Relaxed structures from a DFT study of Sc in place of Hf at the 180° domain wall on (100) in polar orthorhombic (Pca21) HfO2

They can include metastable forms and reference structures, such as a clean host or a free molecule. Learned potentials proposed many of the starting structures, and made any amorphous part.

The defect with the wall at one place (Hf63O128Sc, charge -1), relaxed in r2SCAN+rVV10:
192
Lattice="5.0433 5.0175 0 -5.0433 5.0175 0 0.0001 -0.3324 41.897" pbc="T T T"
O -1.276 3.878 0.12
O 3.767 3.879 0.12
O -3.839 6.07 0.496
O 1.204 6.07 0.496
Hf -0.196 2.418 1.144
Hf -0.196 7.435 1.144
Hf -2.681 4.741 1.477
Hf 2.363 4.74 1.477
O -1.024 5.836 2.095
O 4.019 5.836 2.095
O 1.079 3.395 2.497
O 1.079 8.412 2.497
O -1.446 3.416 2.729
O -1.446 8.434 2.729
O -3.469 5.781 3.197
O 1.574 5.781 3.197
Hf -0.203 4.79 3.767
Hf 4.841 4.79 3.767
Hf 2.329 2.425 4.1
Hf 2.33 7.443 4.1
O -0.91 1.451 4.652
O -0.91 6.469 4.652
O 1.072 3.81 5.131
O 1.072 8.827 5.131
O -1.455 3.814 5.331
O 3.589 3.814 5.331
O -3.425 6.476 5.842
O 1.618 6.476 5.842
Hf -0.195 2.464 6.391
Hf -0.194 7.481 6.39
Hf -2.71 4.793 6.725
Hf 2.333 4.793 6.725
O -0.892 5.784 7.241
O 4.151 5.784 7.241
O 1.072 3.436 7.763
O 1.072 8.453 7.763
O -1.449 3.437 7.943
O -1.449 8.454 7.943
O -3.407 5.794 8.465
O 1.637 5.793 8.465
Hf -0.194 4.815 9.009
Hf 4.849 4.815 9.009
Hf 2.33 2.476 9.349
Hf 2.33 7.493 9.349
O -0.881 1.504 9.849
O -0.881 6.521 9.849
O 1.073 3.858 10.383
O 1.073 8.875 10.383
O -1.452 3.854 10.554
O 3.591 3.854 10.554
O -3.407 6.525 11.083
O 1.636 6.525 11.083
Hf -0.19 2.501 11.63
Hf -0.191 7.519 11.63
Hf -2.71 4.83 11.97
Hf 2.333 4.83 11.97
O -0.883 0.798 12.461
O -0.882 5.814 12.46
O 1.071 3.467 13
O 1.072 8.484 13.001
O -1.448 3.474 13.172
O 3.595 3.474 13.17
O -3.403 5.827 13.694
O 1.642 5.827 13.695
Hf 4.851 4.85 14.249
Hf -0.193 4.848 14.251
Hf 2.329 2.51 14.589
Hf 2.332 7.528 14.591
O -0.88 1.537 15.081
O -0.881 6.556 15.075
O -3.968 3.897 15.614
O 1.075 3.896 15.612
O -1.449 3.885 15.794
O 3.594 3.888 15.786
O 1.631 1.539 16.305
O 1.629 6.558 16.303
Hf -0.188 2.538 16.882
Hf -0.188 7.557 16.869
Hf -2.712 4.868 17.215
Hf 2.332 4.868 17.206
O -0.899 0.846 17.709
O -0.892 5.86 17.693
O 1.077 3.509 18.223
O 1.069 8.523 18.232
O -1.447 3.524 18.434
O 3.599 3.512 18.411
O -3.429 5.884 18.897
O 1.613 5.882 18.894
Hf -0.19 4.913 19.494
Hf 4.853 4.886 19.505
Hf 2.342 2.537 19.829
Hf 2.312 7.553 19.846
O -0.962 6.55 20.34
O -0.926 1.56 20.356
O -3.953 3.93 20.837
O 1.07 3.91 20.831
O 3.588 3.958 21.03
O -1.44 3.93 21.079
O 1.496 1.495 21.467
O 1.532 6.499 21.455
Hf -0.148 2.593 22.09
Sc -0.134 7.601 22.087
Hf -2.713 4.92 22.432
Hf 2.352 4.911 22.405
O -1.317 1.283 23.078
O -1.335 6.294 23.09
O 1.249 3.463 23.439
O 1.267 8.489 23.482
O -1.238 3.735 23.687
O 3.777 3.77 23.701
O -3.758 5.944 24.061
O 1.327 5.914 24.075
Hf -2.342 2.282 24.685
Hf -2.319 7.293 24.66
Hf 0.15 4.605 25.017
Hf 0.149 9.604 25.011
O -1.509 5.696 25.675
O 3.545 5.71 25.681
O 1.435 3.264 26.061
O 1.437 8.271 26.084
O -1.086 3.279 26.301
O -1.083 8.288 26.298
O -4.104 5.639 26.779
O 0.933 5.643 26.781
Hf -2.329 4.657 27.306
Hf 2.714 4.655 27.296
Hf 0.183 2.288 27.63
Hf 0.185 7.311 27.643
O -1.617 6.328 28.236
O 3.422 6.328 28.235
O -3.603 3.673 28.711
O 1.44 3.669 28.701
O -1.078 3.682 28.905
O -1.079 8.701 28.904
O 0.891 1.327 29.423
O 0.894 6.344 29.426
Hf -2.336 2.325 29.928
Hf -2.339 7.343 29.926
Hf -4.862 4.655 30.262
Hf 0.181 4.653 30.26
O -1.634 5.653 30.826
O 3.411 5.653 30.827
O 1.442 3.305 31.336
O 1.442 8.322 31.339
O -1.082 3.298 31.521
O -1.083 8.315 31.52
O 0.88 0.64 32.046
O 0.878 5.656 32.047
Hf -2.337 4.682 32.547
Hf 2.706 4.682 32.548
Hf 0.186 2.341 32.886
Hf 0.186 7.358 32.886
O -1.641 6.378 33.439
O 3.403 6.378 33.439
O -3.603 3.717 33.954
O 1.44 3.717 33.954
O -1.08 3.72 34.138
O 3.963 3.72 34.138
O 0.887 1.371 34.659
O 0.887 6.388 34.658
Hf -2.341 2.362 35.171
Hf -2.34 7.38 35.171
Hf -4.856 4.692 35.505
Hf 0.187 4.692 35.505
O -1.624 5.699 36.061
O 3.419 5.699 36.061
O -3.596 3.343 36.568
O 1.447 3.343 36.568
O -1.079 3.346 36.77
O -1.079 8.364 36.77
O 0.903 0.688 37.249
O 0.903 5.705 37.248
Hf -2.337 4.731 37.797
Hf 2.706 4.731 37.796
Hf 0.195 2.365 38.129
Hf 0.195 7.383 38.129
O -1.581 1.374 38.705
O -1.581 6.392 38.705
O -3.605 3.739 39.17
O 1.438 3.739 39.17
O -1.086 3.762 39.404
O 3.957 3.762 39.404
O 1.017 1.32 39.807
O 1.017 6.337 39.807
Hf -2.369 2.415 40.42
Hf 2.674 2.415 40.42
Hf -4.854 4.738 40.752
Hf 0.189 4.738 40.753
O -1.211 1.085 41.406
O -1.211 6.103 41.406
O 1.269 3.277 41.78
O 1.269 8.295 41.78

The defect with the wall at one place (Hf63O128Sc, charge -1), relaxed in r2SCAN+rVV10:
192
Lattice="5.0433 5.0175 0 -5.0433 5.0175 0 0.0001 -0.3324 41.897" pbc="T T T"
O -1.277 3.876 0.117
O 3.766 3.875 0.117
O -3.838 6.06 0.507
O 1.205 6.06 0.507
Hf -0.215 2.39 1.141
Hf -0.215 7.407 1.141
Hf -2.695 4.703 1.481
Hf 2.349 4.703 1.481
O -1.028 5.792 2.094
O 4.015 5.792 2.094
O 1.072 3.336 2.498
O 1.072 8.354 2.498
O -1.459 3.363 2.725
O -1.459 8.381 2.725
O -3.479 5.713 3.205
O 1.565 5.713 3.205
Hf -0.207 4.715 3.767
Hf -0.207 9.732 3.767
Hf 2.325 2.353 4.101
Hf 2.325 7.37 4.101
O -0.92 1.367 4.652
O -0.92 6.385 4.652
O 1.062 3.717 5.134
O 1.062 8.735 5.134
O -1.458 3.722 5.331
O 3.585 3.722 5.331
O -3.425 6.377 5.842
O 1.618 6.377 5.842
Hf -0.203 2.35 6.392
Hf -0.203 7.368 6.391
Hf -2.719 4.685 6.725
Hf 2.324 4.685 6.725
O -0.892 5.66 7.241
O 4.151 5.66 7.241
O 1.07 3.306 7.764
O 1.07 8.324 7.764
O -1.456 3.307 7.941
O -1.456 8.324 7.941
O -3.414 5.656 8.467
O 1.63 5.656 8.467
Hf -0.195 4.662 9.009
Hf -0.195 9.679 9.009
Hf 2.33 2.331 9.349
Hf 2.33 7.348 9.349
O -0.885 1.347 9.848
O -0.886 6.364 9.848
O 1.068 3.692 10.386
O 1.068 8.71 10.385
O -1.451 3.688 10.554
O 3.592 3.689 10.554
O -3.402 6.352 11.083
O 1.642 6.352 11.083
Hf -0.194 2.312 11.629
Hf -0.194 7.33 11.629
Hf -2.713 4.648 11.97
Hf 2.33 4.649 11.97
O -0.875 5.617 12.46
O 4.166 5.619 12.46
O 1.074 3.264 13.001
O 1.074 8.281 13.001
O -1.451 3.27 13.168
O -1.452 8.287 13.166
O -3.404 5.615 13.698
O 1.64 5.615 13.699
Hf -0.188 9.639 14.249
Hf -0.188 4.62 14.251
Hf 2.334 2.292 14.589
Hf 2.338 7.309 14.591
O -0.875 1.31 15.075
O -0.878 6.327 15.071
O 1.075 3.656 15.617
O 1.075 8.674 15.617
O -1.444 3.647 15.789
O 3.599 3.65 15.781
O -3.396 6.312 16.309
O 1.647 6.312 16.309
Hf -0.186 2.273 16.877
Hf -0.187 7.293 16.864
Hf -2.707 4.614 17.214
Hf 2.337 4.611 17.208
O -0.869 5.581 17.685
O 4.167 5.582 17.695
O 1.086 3.227 18.227
O 1.079 8.242 18.23
O -1.443 3.239 18.414
O -1.441 8.244 18.394
O -3.402 5.586 18.921
O 1.634 5.583 18.919
Hf -0.181 4.593 19.489
Hf -0.18 9.585 19.498
Hf 2.361 2.252 19.83
Hf 2.333 7.27 19.835
O -0.865 1.271 20.309
O -0.905 6.26 20.317
O 1.074 3.606 20.846
O 1.097 8.643 20.84
O 3.597 3.635 21.01
O -1.436 3.602 21.055
O 1.678 6.248 21.514
O -3.427 6.262 21.53
Hf -0.183 2.218 22.081
Sc -0.153 7.22 22.081
Hf -2.718 4.582 22.429
Hf 2.348 4.571 22.406
O -0.964 5.569 23.009
O 4.118 5.576 22.978
O 1.072 3.212 23.446
O 1.086 8.236 23.478
O -1.435 3.169 23.684
O -1.464 8.243 23.711
O -3.548 5.642 24.1
O 1.511 5.625 24.092
Hf -0.166 4.559 24.662
Hf -0.159 9.546 24.682
Hf 2.334 2.225 25.012
Hf 2.314 7.238 25.012
O -1.315 5.873 25.712
O 3.725 5.867 25.696
O -3.799 3.68 26.079
O 1.248 3.678 26.063
O -1.256 3.406 26.297
O -1.25 8.419 26.315
O 1.313 1.22 26.696
O 1.308 6.237 26.685
Hf -2.335 4.869 27.299
Hf 2.707 4.87 27.294
Hf 0.145 2.55 27.625
Hf 0.147 7.565 27.641
O -1.506 1.444 28.287
O -1.501 6.457 28.298
O -3.61 3.886 28.689
O 1.432 3.886 28.68
O -1.087 3.868 28.915
O 3.955 3.869 28.919
O 0.932 1.505 29.395
O 0.939 6.519 29.395
Hf -2.329 2.489 29.923
Hf 2.709 2.489 29.923
Hf -4.861 4.855 30.257
Hf 0.181 4.854 30.255
O -1.619 5.836 30.851
O 3.425 5.836 30.85
O -3.604 3.473 31.319
O 1.438 3.475 31.317
O -1.079 3.464 31.521
O -1.08 8.481 31.523
O 0.895 0.802 32.036
O 0.894 5.819 32.036
Hf -2.339 4.82 32.548
Hf 2.704 4.82 32.548
Hf 0.181 2.488 32.881
Hf 0.181 7.506 32.881
O -1.629 1.487 33.443
O -1.629 6.505 33.444
O -3.602 3.838 33.949
O 1.441 3.838 33.948
O -1.085 3.842 34.14
O 3.958 3.842 34.141
O 0.886 1.484 34.654
O 0.887 6.501 34.653
Hf -2.337 2.462 35.172
Hf 2.706 2.462 35.171
Hf -4.853 4.8 35.503
Hf 0.19 4.8 35.503
O -1.627 5.792 36.063
O 3.416 5.792 36.063
O -3.599 3.43 36.565
O 1.444 3.43 36.565
O -1.076 3.432 36.768
O -1.076 8.449 36.768
O 0.909 0.766 37.247
O 0.909 5.784 37.247
Hf -2.338 4.797 37.796
Hf 2.705 4.797 37.795
Hf 0.194 2.435 38.128
Hf 0.194 7.452 38.128
O -1.576 1.435 38.698
O -1.576 6.452 38.698
O -3.598 3.784 39.174
O 1.446 3.784 39.173
O -1.086 3.813 39.403
O 3.958 3.813 39.403
O 1.016 1.356 39.807
O 1.016 6.374 39.807
Hf -2.361 2.445 40.416
Hf 2.682 2.445 40.416
Hf -4.842 4.759 40.755
Hf 0.202 4.759 40.755
O -1.218 1.089 41.395
O -1.218 6.106 41.395
O 1.263 3.273 41.782
O 1.263 8.291 41.782

The defect with the wall at one place (Hf63O128Sc, charge -1), relaxed in r2SCAN+rVV10:
192
Lattice="5.0433 5.0175 0 -5.0433 5.0175 0 0.0001 -0.3324 41.897" pbc="T T T"
O -1.281 3.882 0.12
O 3.762 3.882 0.12
O -3.843 6.076 0.494
O 1.2 6.076 0.494
Hf -0.2 2.423 1.144
Hf -0.2 7.441 1.144
Hf -2.684 4.747 1.476
Hf 2.36 4.747 1.476
O -1.026 5.841 2.095
O 4.017 5.841 2.095
O 1.077 3.401 2.496
O 1.077 8.419 2.496
O -1.447 3.422 2.728
O -1.447 8.44 2.729
O -3.471 5.788 3.196
O 1.572 5.788 3.196
Hf -0.204 4.796 3.766
Hf 4.839 4.796 3.767
Hf 2.329 2.431 4.099
Hf 2.329 7.449 4.099
O -0.91 1.458 4.651
O -0.91 6.476 4.651
O 1.072 3.816 5.13
O 1.072 8.834 5.13
O -1.454 3.821 5.329
O 3.589 3.821 5.329
O -3.424 6.483 5.841
O 1.619 6.483 5.841
Hf -0.194 2.471 6.39
Hf -0.194 7.488 6.389
Hf -2.709 4.8 6.724
Hf 2.334 4.8 6.724
O -0.89 5.789 7.239
O 4.153 5.789 7.239
O 1.074 3.442 7.763
O 1.074 8.46 7.763
O -1.446 3.443 7.941
O -1.447 8.461 7.941
O -3.403 5.8 8.464
O 1.64 5.8 8.464
Hf -0.192 4.821 9.007
Hf 4.852 4.821 9.007
Hf 2.333 2.483 9.347
Hf 2.333 7.5 9.347
O -0.876 1.512 9.847
O -0.876 6.529 9.847
O -3.967 3.865 10.382
O 1.076 3.865 10.382
O -1.449 3.862 10.551
O 3.594 3.862 10.551
O -3.401 6.533 11.083
O 1.642 6.533 11.082
Hf -0.186 2.509 11.627
Hf -0.186 7.526 11.628
Hf -2.705 4.838 11.968
Hf 2.338 4.838 11.968
O -0.875 0.803 12.457
O -0.874 5.819 12.456
O 1.076 3.474 13
O 1.077 8.491 13.001
O -1.443 3.48 13.167
O 3.6 3.479 13.165
O -3.393 5.833 13.695
O 1.651 5.833 13.697
Hf -0.186 4.855 14.248
Hf 4.857 4.856 14.246
Hf 2.337 2.519 14.587
Hf 2.34 7.536 14.589
O -0.866 1.55 15.073
O -0.868 6.568 15.068
O -3.962 3.905 15.615
O 1.081 3.904 15.614
O -1.444 3.895 15.784
O 3.599 3.899 15.777
O 1.649 1.551 16.311
O 1.648 6.569 16.311
Hf -0.18 2.546 16.875
Hf -0.18 7.565 16.863
Hf -2.7 4.877 17.212
Hf 2.344 4.875 17.208
O -0.871 0.839 17.689
O -0.864 5.854 17.676
O 1.087 3.511 18.23
O 1.08 8.527 18.232
O -1.438 3.522 18.407
O 3.608 3.511 18.39
O -3.385 5.876 18.924
O 1.651 5.873 18.922
Hf -0.181 4.904 19.482
Hf 4.865 4.879 19.494
Hf -2.707 2.554 19.834
Hf 2.364 2.553 19.83
O -0.847 1.596 20.3
O -0.884 6.585 20.3
O 1.083 3.938 20.847
O -3.938 3.953 20.841
O -1.435 3.934 21.033
O 3.599 3.96 21
O 1.695 6.593 21.538
O 1.631 1.589 21.55
Hf -0.178 2.583 22.075
Sc -0.146 7.585 22.075
Hf -2.707 4.912 22.423
Hf 2.359 4.901 22.402
O -0.881 0.903 22.946
O -0.919 5.913 22.965
O 1.067 3.566 23.458
O 1.078 8.596 23.489
O -1.44 3.549 23.666
O 3.578 3.606 23.705
O 1.617 5.93 24.147
O -3.433 5.943 24.153
Hf 4.856 4.945 24.68
Hf -0.192 4.977 24.657
Hf -2.736 2.599 25.009
Hf 2.326 2.604 25.013
O -0.953 1.593 25.61
O -0.946 6.619 25.621
O -3.972 3.97 26.087
O 1.075 3.969 26.068
O -1.448 3.994 26.297
O 3.602 3.986 26.326
O 1.5 1.554 26.722
O 1.5 6.571 26.717
Hf -0.168 2.639 27.288
Hf -0.164 7.653 27.311
Hf -2.723 4.963 27.632
Hf 2.32 4.963 27.631
O -1.318 1.312 28.32
O -1.318 6.327 28.326
O 1.239 3.507 28.683
O 1.243 8.524 28.689
O -1.259 3.777 28.918
O 3.785 3.775 28.93
O -3.735 5.962 29.308
O 1.307 5.965 29.305
Hf -2.34 2.315 29.919
Hf -2.345 7.332 29.924
Hf 0.139 4.637 30.251
Hf 0.14 9.655 30.256
O -1.507 5.743 30.911
O 3.536 5.744 30.911
O 1.424 3.298 31.297
O 1.426 8.314 31.299
O -1.095 3.317 31.535
O -1.096 8.336 31.541
O -4.109 5.682 32.008
O 0.933 5.681 32.006
Hf -2.338 4.694 32.546
Hf 2.704 4.696 32.547
Hf 0.174 2.325 32.877
Hf 0.175 7.343 32.877
O -1.62 6.36 33.472
O 3.423 6.361 33.471
O -3.614 3.707 33.931
O 1.429 3.706 33.93
O -1.089 3.715 34.145
O 3.953 3.715 34.147
O 0.896 1.358 34.644
O 0.897 6.375 34.643
Hf -2.347 2.364 35.175
Hf -2.347 7.381 35.174
Hf -4.867 4.693 35.501
Hf 0.176 4.693 35.501
O -1.622 5.706 36.072
O 3.421 5.706 36.071
O -3.609 3.348 36.56
O 1.435 3.349 36.559
O -1.091 3.349 36.775
O -1.091 8.367 36.776
O 0.901 0.695 37.243
O 0.901 5.712 37.243
Hf -2.345 4.735 37.798
Hf 2.698 4.735 37.798
Hf 0.186 2.367 38.128
Hf 0.186 7.384 38.128
O -1.585 1.374 38.71
O -1.585 6.391 38.71
O -3.614 3.739 39.167
O 1.429 3.739 39.167
O -1.095 3.764 39.406
O 3.948 3.764 39.406
O 1.011 1.321 39.805
O 1.012 6.338 39.805
Hf -2.376 2.417 40.421
Hf 2.667 2.417 40.421
Hf -4.862 4.741 40.752
Hf 0.182 4.741 40.752
O -1.217 1.089 41.408
O -1.217 6.106 41.408
O 1.263 3.283 41.779
O 1.263 8.3 41.779
